Relaxed structures from a DFT study of the reaction MoCl5 → MoCl4* + Cl* (dissociative adsorption) on bare Au(111)

They can include metastable forms and reference structures, such as a clean host or a free molecule. Learned potentials proposed many of the starting structures, and made any amorphous part.

A slab (Au64Cl5Mo, net moment 2.4 μB), relaxed in r2SCAN+rVV10 with the first 32 atoms held:
70
Lattice="11.5975 0 0 -5.7987 10.0437 0 0 0 25" pbc="T T F"
Au 0 1.674 6
Au 2.899 1.674 6
Au 5.799 1.674 6
Au 8.698 1.674 6
Au -1.45 4.185 6
Au 1.45 4.185 6
Au 4.349 4.185 6
Au 7.248 4.185 6
Au -2.899 6.696 6
Au 0 6.696 6
Au 2.899 6.696 6
Au 5.799 6.696 6
Au -4.349 9.207 6
Au -1.45 9.207 6
Au 1.45 9.207 6
Au 4.349 9.207 6
Au 1.45 0.837 8.367
Au 4.349 0.837 8.367
Au 7.248 0.837 8.367
Au 10.148 0.837 8.367
Au 0 3.348 8.367
Au 2.899 3.348 8.367
Au 5.799 3.348 8.367
Au 8.698 3.348 8.367
Au -1.45 5.859 8.367
Au 1.45 5.859 8.367
Au 4.349 5.859 8.367
Au 7.248 5.859 8.367
Au -2.899 8.37 8.367
Au 0 8.37 8.367
Au 2.899 8.37 8.367
Au 5.799 8.37 8.367
Au 2.882 0.015 10.7
Au 5.801 0.016 10.7
Au 8.696 0.007 10.716
Au 1.441 2.532 10.733
Au 4.344 2.523 10.711
Au 10.143 2.508 10.686
Au 0 5.04 10.722
Au 2.875 5.019 10.747
Au 5.8 5.019 10.739
Au 8.68 5.043 10.718
Au -1.458 7.545 10.722
Au 1.439 7.539 10.726
Au 4.337 7.52 10.693
Au 7.241 7.538 10.726
Au 5.786 10.041 10.704
Au 7.253 2.532 10.754
Au -1.474 4.151 12.987
Au 0.008 1.639 13.067
Au 8.682 1.645 13.105
Au 2.905 1.69 13.109
Au 5.772 1.689 13.108
Au 1.453 4.206 13.143
Au 4.33 4.193 13.111
Au 7.203 4.217 13.135
Au 2.917 6.726 13.123
Au 5.751 6.73 13.118
Au -2.986 6.791 13.076
Au 0.06 6.778 13.078
Au 4.344 9.187 13.096
Au -4.369 9.254 13.117
Au -1.46 9.286 13.059
Au 1.448 9.251 13.108
Cl -1.465 6.514 15.329
Cl 0.849 3.938 15.643
Cl 9.828 1.718 15.715
Cl 7.579 4.224 15.677
Mo -1.596 4.056 15.773
Cl -1.487 4.602 17.978

A slab (Au64Cl5Mo, net moment 1.9 μB), relaxed in r2SCAN+rVV10 with the first 32 atoms held:
70
Lattice="11.5975 0 0 -5.7987 10.0437 0 0 0 25" pbc="T T F"
Au 0 1.674 6
Au 2.899 1.674 6
Au 5.799 1.674 6
Au 8.698 1.674 6
Au -1.45 4.185 6
Au 1.45 4.185 6
Au 4.349 4.185 6
Au 7.248 4.185 6
Au -2.899 6.696 6
Au 0 6.696 6
Au 2.899 6.696 6
Au 5.799 6.696 6
Au -4.349 9.207 6
Au -1.45 9.207 6
Au 1.45 9.207 6
Au 4.349 9.207 6
Au 1.45 0.837 8.367
Au 4.349 0.837 8.367
Au 7.248 0.837 8.367
Au 10.148 0.837 8.367
Au 0 3.348 8.367
Au 2.899 3.348 8.367
Au 5.799 3.348 8.367
Au 8.698 3.348 8.367
Au -1.45 5.859 8.367
Au 1.45 5.859 8.367
Au 4.349 5.859 8.367
Au 7.248 5.859 8.367
Au -2.899 8.37 8.367
Au 0 8.37 8.367
Au 2.899 8.37 8.367
Au 5.799 8.37 8.367
Au 2.89 0.003 10.72
Au 5.789 0.002 10.712
Au 8.69 0.011 10.737
Au 11.59 0.002 10.712
Au 1.442 2.516 10.709
Au 4.338 2.517 10.709
Au 7.246 2.51 10.745
Au 10.129 2.508 10.746
Au -0.005 5.024 10.713
Au 2.892 5.032 10.706
Au 5.786 5.028 10.714
Au 8.689 5.022 10.735
Au -1.457 7.538 10.713
Au 1.446 7.534 10.707
Au 4.337 7.536 10.707
Au 7.238 7.539 10.713
Au 0.036 1.658 13.087
Au 2.886 1.673 13.126
Au 5.737 1.66 13.084
Au 8.686 1.676 13.108
Au -1.431 4.221 13.077
Au 1.464 4.189 13.095
Au 4.312 4.191 13.099
Au 7.202 4.221 13.078
Au -2.912 6.73 13.098
Au -0.003 6.715 13.102
Au 2.889 6.701 13.114
Au 5.777 6.718 13.107
Au -4.353 9.208 13.127
Au -1.471 9.208 13.122
Au 1.416 9.185 13.087
Au 4.36 9.187 13.093
Cl 8.644 1.476 15.616
Cl -0.985 4.136 15.853
Cl 6.816 4.234 15.853
Mo 8.699 3.589 16.979
Cl -2.851 5.489 18.248
Cl 8.663 2.176 18.72

A slab (Au64Cl5Mo, net moment 1.9 μB), relaxed in r2SCAN+rVV10 with the first 32 atoms held:
70
Lattice="11.5975 0 0 -5.7987 10.0437 0 0 0 25" pbc="T T F"
Au 0 1.674 6
Au 2.899 1.674 6
Au 5.799 1.674 6
Au 8.698 1.674 6
Au -1.45 4.185 6
Au 1.45 4.185 6
Au 4.349 4.185 6
Au 7.248 4.185 6
Au -2.899 6.696 6
Au 0 6.696 6
Au 2.899 6.696 6
Au 5.799 6.696 6
Au -4.349 9.207 6
Au -1.45 9.207 6
Au 1.45 9.207 6
Au 4.349 9.207 6
Au 1.45 0.837 8.367
Au 4.349 0.837 8.367
Au 7.248 0.837 8.367
Au 10.148 0.837 8.367
Au 0 3.348 8.367
Au 2.899 3.348 8.367
Au 5.799 3.348 8.367
Au 8.698 3.348 8.367
Au -1.45 5.859 8.367
Au 1.45 5.859 8.367
Au 4.349 5.859 8.367
Au 7.248 5.859 8.367
Au -2.899 8.37 8.367
Au 0 8.37 8.367
Au 2.899 8.37 8.367
Au 5.799 8.37 8.367
Au 2.889 0.008 10.715
Au 5.79 0.002 10.711
Au 8.691 0.007 10.719
Au 11.584 0.004 10.706
Au -1.457 2.525 10.741
Au 1.439 2.516 10.715
Au 4.333 2.523 10.714
Au 7.239 2.509 10.712
Au -2.892 5.02 10.746
Au -0.006 5.026 10.733
Au 2.893 5.036 10.71
Au 5.78 5.034 10.701
Au -1.464 7.537 10.723
Au 1.446 7.538 10.706
Au 4.336 7.546 10.711
Au 7.237 7.536 10.721
Au 7.179 4.203 13.043
Au 8.685 1.645 13.085
Au 0.016 1.655 13.095
Au 2.886 1.68 13.124
Au 5.75 1.672 13.084
Au -1.457 4.193 13.1
Au 1.488 4.188 13.085
Au 4.334 4.196 13.129
Au -2.91 6.748 13.088
Au 0.016 6.738 13.087
Au 2.884 6.708 13.121
Au 5.75 6.712 13.099
Au -4.371 9.228 13.105
Au -1.464 9.233 13.11
Au 1.435 9.214 13.108
Au 4.34 9.205 13.12
Cl -1.103 4.186 15.604
Cl 7.764 2.34 15.802
Cl -3.496 6.457 15.808
Mo 8.279 4.365 16.75
Cl 6.176 4.546 17.654
Cl -2.188 4.266 18.667

A slab (Au64Cl5Mo, net moment 2.5 μB), relaxed in r2SCAN+rVV10 with the first 32 atoms held:
70
Lattice="11.5975 0 0 -5.7987 10.0437 0 0 0 25" pbc="T T F"
Au 0 1.674 6
Au 2.899 1.674 6
Au 5.799 1.674 6
Au 8.698 1.674 6
Au -1.45 4.185 6
Au 1.45 4.185 6
Au 4.349 4.185 6
Au 7.248 4.185 6
Au -2.899 6.696 6
Au 0 6.696 6
Au 2.899 6.696 6
Au 5.799 6.696 6
Au -4.349 9.207 6
Au -1.45 9.207 6
Au 1.45 9.207 6
Au 4.349 9.207 6
Au 1.45 0.837 8.367
Au 4.349 0.837 8.367
Au 7.248 0.837 8.367
Au 10.148 0.837 8.367
Au 0 3.348 8.367
Au 2.899 3.348 8.367
Au 5.799 3.348 8.367
Au 8.698 3.348 8.367
Au -1.45 5.859 8.367
Au 1.45 5.859 8.367
Au 4.349 5.859 8.367
Au 7.248 5.859 8.367
Au -2.899 8.37 8.367
Au 0 8.37 8.367
Au 2.899 8.37 8.367
Au 5.799 8.37 8.367
Au -0.009 0.015 10.73
Au 8.693 0.023 10.74
Au 1.442 2.509 10.72
Au 4.341 2.519 10.702
Au 7.243 2.511 10.721
Au 10.143 2.509 10.72
Au 0.012 5.032 10.701
Au 2.891 5.03 10.721
Au 5.782 5.034 10.71
Au 8.671 5.031 10.698
Au 1.437 7.538 10.728
Au 7.244 7.535 10.729
Au 4.339 7.553 10.694
Au -2.908 10.037 10.703
Au -0.008 10.039 10.704
Au -1.46 7.517 10.77
Au -1.462 4.249 12.972
Au -0.001 1.618 13.102
Au 8.69 1.637 13.115
Au 2.92 1.651 13.083
Au 5.765 1.658 13.083
Au 1.516 4.192 13.073
Au 4.34 4.175 13.122
Au 7.159 4.196 13.063
Au -2.964 6.724 13.129
Au 0.031 6.729 13.124
Au 2.925 6.71 13.107
Au 5.746 6.708 13.107
Au -4.355 9.212 13.106
Au -1.46 9.232 13.105
Au 1.437 9.218 13.1
Au 4.341 9.182 13.127
Cl 0.393 2.993 15.442
Cl 8.459 2.858 15.471
Mo -1.431 4.638 15.742
Cl -3.157 6.298 15.694
Cl 0.185 6.401 15.695
Cl -1.417 4.188 17.972

A slab (Au64Cl5Mo, net moment 2.4 μB), relaxed in r2SCAN+rVV10 with the first 32 atoms held:
70
Lattice="11.5975 0 0 -5.7987 10.0437 0 0 0 25" pbc="T T F"
Au 0 1.674 6
Au 2.899 1.674 6
Au 5.799 1.674 6
Au 8.698 1.674 6
Au -1.45 4.185 6
Au 1.45 4.185 6
Au 4.349 4.185 6
Au 7.248 4.185 6
Au -2.899 6.696 6
Au 0 6.696 6
Au 2.899 6.696 6
Au 5.799 6.696 6
Au -4.349 9.207 6
Au -1.45 9.207 6
Au 1.45 9.207 6
Au 4.349 9.207 6
Au 1.45 0.837 8.367
Au 4.349 0.837 8.367
Au 7.248 0.837 8.367
Au 10.148 0.837 8.367
Au 0 3.348 8.367
Au 2.899 3.348 8.367
Au 5.799 3.348 8.367
Au 8.698 3.348 8.367
Au -1.45 5.859 8.367
Au 1.45 5.859 8.367
Au 4.349 5.859 8.367
Au 7.248 5.859 8.367
Au -2.899 8.37 8.367
Au 0 8.37 8.367
Au 2.899 8.37 8.367
Au 5.799 8.37 8.367
Au 2.868 0.001 10.729
Au 5.8 0.009 10.696
Au 8.696 0.011 10.705
Au 11.58 0.011 10.714
Au -1.446 2.518 10.734
Au 1.444 2.518 10.741
Au 4.343 2.51 10.719
Au 7.256 2.513 10.704
Au -2.897 5.024 10.726
Au 2.881 5.024 10.724
Au 5.792 5.027 10.688
Au -1.461 7.519 10.73
Au 1.429 7.536 10.724
Au 4.337 7.548 10.695
Au 7.239 7.541 10.735
Au -0.017 5.024 10.771
Au -1.414 9.245 13.034
Au 8.662 1.649 13.146
Au -0.044 1.673 13.126
Au 2.946 1.697 13.104
Au 5.821 1.686 13.104
Au -1.521 4.062 13.098
Au 1.496 4.244 13.079
Au 4.377 4.193 13.094
Au 7.197 4.169 13.073
Au 2.933 6.741 13.112
Au 5.714 6.683 13.085
Au -3.071 6.764 13.07
Au 0.127 6.816 13.097
Au -4.369 9.249 13.095
Au 4.292 9.209 13.103
Au 1.459 9.273 13.137
Cl -1.547 5.989 14.953
Mo 1.018 1.573 15.562
Cl 1.285 3.993 15.598
Cl -4.938 9.197 15.631
Cl 3.291 1.397 15.924
Cl -0.642 1.746 17.074

A slab (Au64Cl5Mo, net moment 2.3 μB), relaxed in r2SCAN+rVV10 with the first 32 atoms held:
70
Lattice="11.5975 0 0 -5.7987 10.0437 0 0 0 25" pbc="T T F"
Au 0 1.674 6
Au 2.899 1.674 6
Au 5.799 1.674 6
Au 8.698 1.674 6
Au -1.45 4.185 6
Au 1.45 4.185 6
Au 4.349 4.185 6
Au 7.248 4.185 6
Au -2.899 6.696 6
Au 0 6.696 6
Au 2.899 6.696 6
Au 5.799 6.696 6
Au -4.349 9.207 6
Au -1.45 9.207 6
Au 1.45 9.207 6
Au 4.349 9.207 6
Au 1.45 0.837 8.367
Au 4.349 0.837 8.367
Au 7.248 0.837 8.367
Au 10.148 0.837 8.367
Au 0 3.348 8.367
Au 2.899 3.348 8.367
Au 5.799 3.348 8.367
Au 8.698 3.348 8.367
Au -1.45 5.859 8.367
Au 1.45 5.859 8.367
Au 4.349 5.859 8.367
Au 7.248 5.859 8.367
Au -2.899 8.37 8.367
Au 0 8.37 8.367
Au 2.899 8.37 8.367
Au 5.799 8.37 8.367
Au 0.003 0.018 10.709
Au 2.905 0 10.727
Au 8.688 0.009 10.748
Au 1.428 2.528 10.736
Au 4.337 2.524 10.691
Au 7.253 2.524 10.719
Au 10.146 2.509 10.734
Au -2.899 5.022 10.71
Au -0.013 5.034 10.737
Au 2.881 5.016 10.722
Au 5.791 5.033 10.705
Au -1.454 7.544 10.734
Au 1.443 7.534 10.724
Au 4.356 7.539 10.69
Au 7.239 7.536 10.705
Au -0.003 10.034 10.74
Au 5.76 1.714 13.041
Au 0.008 1.664 13.118
Au 2.903 1.711 13.097
Au 8.676 1.687 13.094
Au -1.533 4.211 13.102
Au 1.533 4.19 13.109
Au 4.382 4.201 13.12
Au 7.19 4.24 13.107
Au -0.009 6.618 13.057
Au -2.948 6.704 13.086
Au 2.963 6.707 13.06
Au 5.8 6.707 13.148
Au -4.385 9.197 13.106
Au 1.564 9.246 13.085
Au 4.402 9.176 13.098
Au -1.589 9.281 13.112
Cl 0.01 8.425 15.012
Cl 8.465 2.112 15.626
Mo -1.05 3.37 15.563
Cl 1.071 4.558 15.613
Cl 0.092 1.401 15.941
Cl -1.902 4.855 17.028

A slab (Au64Cl5Mo, net moment 2.3 μB), relaxed in r2SCAN+rVV10 with the first 32 atoms held:
70
Lattice="11.5975 0 0 -5.7987 10.0437 0 0 0 25" pbc="T T F"
Au 0 1.674 6
Au 2.899 1.674 6
Au 5.799 1.674 6
Au 8.698 1.674 6
Au -1.45 4.185 6
Au 1.45 4.185 6
Au 4.349 4.185 6
Au 7.248 4.185 6
Au -2.899 6.696 6
Au 0 6.696 6
Au 2.899 6.696 6
Au 5.799 6.696 6
Au -4.349 9.207 6
Au -1.45 9.207 6
Au 1.45 9.207 6
Au 4.349 9.207 6
Au 1.45 0.837 8.367
Au 4.349 0.837 8.367
Au 7.248 0.837 8.367
Au 10.148 0.837 8.367
Au 0 3.348 8.367
Au 2.899 3.348 8.367
Au 5.799 3.348 8.367
Au 8.698 3.348 8.367
Au -1.45 5.859 8.367
Au 1.45 5.859 8.367
Au 4.349 5.859 8.367
Au 7.248 5.859 8.367
Au -2.899 8.37 8.367
Au 0 8.37 8.367
Au 2.899 8.37 8.367
Au 5.799 8.37 8.367
Au 2.896 0.003 10.69
Au 5.791 0.008 10.697
Au 8.713 0.024 10.739
Au 11.579 0.011 10.719
Au 1.432 2.511 10.73
Au 4.347 2.518 10.702
Au 7.253 2.502 10.727
Au -0.008 5.026 10.746
Au 2.878 5.007 10.725
Au 5.786 5.016 10.691
Au 8.686 5.023 10.72
Au -1.462 7.523 10.742
Au 1.444 7.532 10.712
Au 7.244 7.519 10.719
Au 4.34 7.553 10.71
Au -1.459 2.527 10.759
Au -4.331 9.231 13.044
Au 1.422 9.231 13.039
Au 0.111 1.708 13.065
Au 2.95 1.661 13.098
Au 5.749 1.672 13.141
Au 8.551 1.768 13.125
Au -1.505 4.21 13.109
Au 1.507 4.21 13.111
Au 4.353 4.164 13.121
Au 7.17 4.202 13.104
Au 5.771 6.631 13.087
Au 0.007 6.74 13.107
Au 2.89 6.668 13.092
Au -2.954 6.761 13.099
Au 4.355 9.038 13.09
Au -1.449 9.247 13.095
Cl 10.134 0.748 14.981
Cl 1.042 3.802 15.623
Mo -1.029 5.071 15.584
Cl -3.069 6.392 15.635
Cl 0.192 7.002 15.899
Cl -1.899 3.726 17.162

A slab (Au64Cl5Mo, net moment 2.3 μB), relaxed in r2SCAN+rVV10 with the first 32 atoms held:
70
Lattice="11.5975 0 0 -5.7987 10.0437 0 0 0 25" pbc="T T F"
Au 0 1.674 6
Au 2.899 1.674 6
Au 5.799 1.674 6
Au 8.698 1.674 6
Au -1.45 4.185 6
Au 1.45 4.185 6
Au 4.349 4.185 6
Au 7.248 4.185 6
Au -2.899 6.696 6
Au 0 6.696 6
Au 2.899 6.696 6
Au 5.799 6.696 6
Au -4.349 9.207 6
Au -1.45 9.207 6
Au 1.45 9.207 6
Au 4.349 9.207 6
Au 1.45 0.837 8.367
Au 4.349 0.837 8.367
Au 7.248 0.837 8.367
Au 10.148 0.837 8.367
Au 0 3.348 8.367
Au 2.899 3.348 8.367
Au 5.799 3.348 8.367
Au 8.698 3.348 8.367
Au -1.45 5.859 8.367
Au 1.45 5.859 8.367
Au 4.349 5.859 8.367
Au 7.248 5.859 8.367
Au -2.899 8.37 8.367
Au 0 8.37 8.367
Au 2.899 8.37 8.367
Au 5.799 8.37 8.367
Au -0.001 0.015 10.735
Au 8.694 0.006 10.688
Au -1.457 2.526 10.738
Au 1.434 2.519 10.729
Au 4.351 2.515 10.687
Au 7.241 2.517 10.695
Au -2.897 5.03 10.731
Au -0.013 5.005 10.738
Au 2.882 5.021 10.726
Au 5.803 5.037 10.714
Au -1.461 7.532 10.716
Au 1.446 7.542 10.695
Au 4.358 7.528 10.72
Au 7.232 7.539 10.726
Au -2.904 10.026 10.738
Au -0.017 10.04 10.727
Au 2.924 1.699 13.046
Au 0.029 6.708 13.044
Au -0.017 1.547 13.067
Au 5.804 1.693 13.111
Au 8.656 1.659 13.075
Au 7.2 4.137 13.106
Au 4.371 4.163 13.086
Au -1.587 4.261 13.123
Au 1.57 4.257 13.102
Au -2.922 6.696 13.094
Au 2.872 6.743 13.112
Au 5.71 6.7 13.097
Au -4.348 9.183 13.128
Au 1.458 9.22 13.1
Au 4.277 9.205 13.101
Au -1.406 9.263 13.106
Cl -0.003 3.301 14.999
Cl 6.083 6.336 15.625
Mo -3.38 7.493 15.566
Cl -1.27 8.7 15.621
Cl -4.484 9.484 15.948
Cl -2.537 5.982 17.01
